Relaxed crystal structures

NaGaTeSe (Cc), relaxed in r2SCAN+rVV10:
{"group": "Cc", "cell": {"a": 9.346, "b": 10.215, "c": 6.484, "beta": 132.17}, "sites": [["Na", "4a", 0.977, 0.865, 0], ["Ga", "4a", 0.4702, 0.8849, -0.085], ["Se", "4a", 0.5634, 0.9081, 0.6504], ["Te", "4a", 0.1067, 0.8457, 0.6515]]}

MgGa2Te2Se2 (P1), relaxed in r2SCAN+rVV10:
{"group": "P1", "cell": {"a": 5.979, "b": 5.917, "c": 7.111, "alpha": 64.84, "beta": 64.17, "gamma": 90.19}, "sites": [["Mg", "1a", 0.05, 0, 0], ["Ga", "1a", 0.5032, 0.4952, 0.005], ["Ga", "1a", 0.7721, 0.225, 0.5029], ["Se", "1a", 0.1515, 0.1177, 0.2692], ["Se", "1a", 0.4108, 0.8571, 0.74], ["Te", "1a", 0.6094, 0.6061, 0.2804], ["Te", "1a", 0.9087, 0.4078, 0.7243]]}

MgGa2Te2Se2 (P1), relaxed in r2SCAN:
{"group": "P1", "cell": {"a": 6.035, "b": 5.966, "c": 7.168, "alpha": 64.86, "beta": 63.9, "gamma": 90.2}, "sites": [["Mg", "1a", 0.05, 0, 0], ["Ga", "1a", 0.5055, 0.4951, 0.0052], ["Ga", "1a", 0.7738, 0.226, 0.503], ["Se", "1a", 0.1508, 0.1225, 0.2656], ["Se", "1a", 0.4152, 0.8583, 0.7436], ["Te", "1a", 0.6131, 0.6028, 0.2794], ["Te", "1a", 0.9077, 0.4047, 0.7255]]}
